Relaxed structures from a DFT study of the aqueous cleavage of the Zn-O bond of Zn(OH)(H2O)2-OSn(OH)3 (a cluster model of an oxide of In, Ga, Zn or Sn, such as IGZO or ITO) by acid hydrolysis with H3O⁺; 3 further explicit waters, hydrolysis

They can include metastable forms and fragments. Learned potentials proposed many of the starting structures.

The reactants' complex (17 H, 11 O, 1 Sn and 1 Zn atoms, charge +1, singlet), relaxed in B3LYP-D4 in a continuum of water:
30
pbc="F F F"
O 1.413 3.865 0.73
Sn 0.193 2.241 0.542
O 0.323 2.38 -1.47
O -1.33 2.946 1.646
O -0.99 0.579 0.121
Zn -0.408 -1.149 -0.859
O -2.4 -1.527 -1.623
O 0.151 -2.928 -1.945
O 1.468 0.946 1.472
O -0.022 0.015 -2.592
O -0.9 -2.27 0.874
O 1.653 -1.081 -0.255
O 0.209 -0.976 2.936
H 1.555 4.091 1.663
H 0.988 3.029 -1.749
H 0.178 0.945 -2.28
H -2.711 -0.826 -2.219
H 0.785 -3.498 -1.481
H -0.598 -3.504 -2.168
H -3.075 -1.583 -0.927
H 2.256 1.389 1.828
H 0.757 -0.277 -3.089
H -1.105 3.817 2.011
H 1.742 -0.343 0.408
H -0.543 -3.171 0.858
H -0.508 -1.834 1.684
H -1.55 0.354 0.879
H 2.243 -0.844 -0.988
H 0.675 -0.229 2.482
H -0.448 -0.555 3.511

The products' complex (17 H, 11 O, 1 Sn and 1 Zn atoms, charge +1, singlet), relaxed in B3LYP-D4 in a continuum of water:
30
pbc="F F F"
O -2.282 -0.35 -1.814
Sn -0.302 0.004 -2.253
O -0.378 0.145 -4.249
O 0.109 -1.883 -1.58
O -0.555 1.796 -1.31
Zn 0.869 0.121 1.614
O 1.95 0 3.346
O 2.491 -0.315 0.356
O 1.727 0.322 -2.098
O -0.107 -1.585 1.042
O -0.927 0.669 2.614
O 0.888 2.023 0.831
O -2.627 -0.515 0.859
H -2.567 -1.21 -2.163
H -1.291 0.045 -4.566
H -1.081 -1.438 1.085
H 2.752 -0.55 3.315
H 2.741 -1.252 0.342
H 2.25 -0.08 -0.596
H 1.463 -0.279 4.139
H 1.968 1.242 -2.292
H 0.052 -1.792 0.072
H 1.026 -2.121 -1.795
H 1.773 2.301 0.547
H -1.688 0.398 2.041
H -1.01 1.628 2.735
H -1.493 1.97 -1.129
H 0.323 2.007 -0.012
H -3.505 -0.873 1.053
H -2.567 -0.425 -0.135
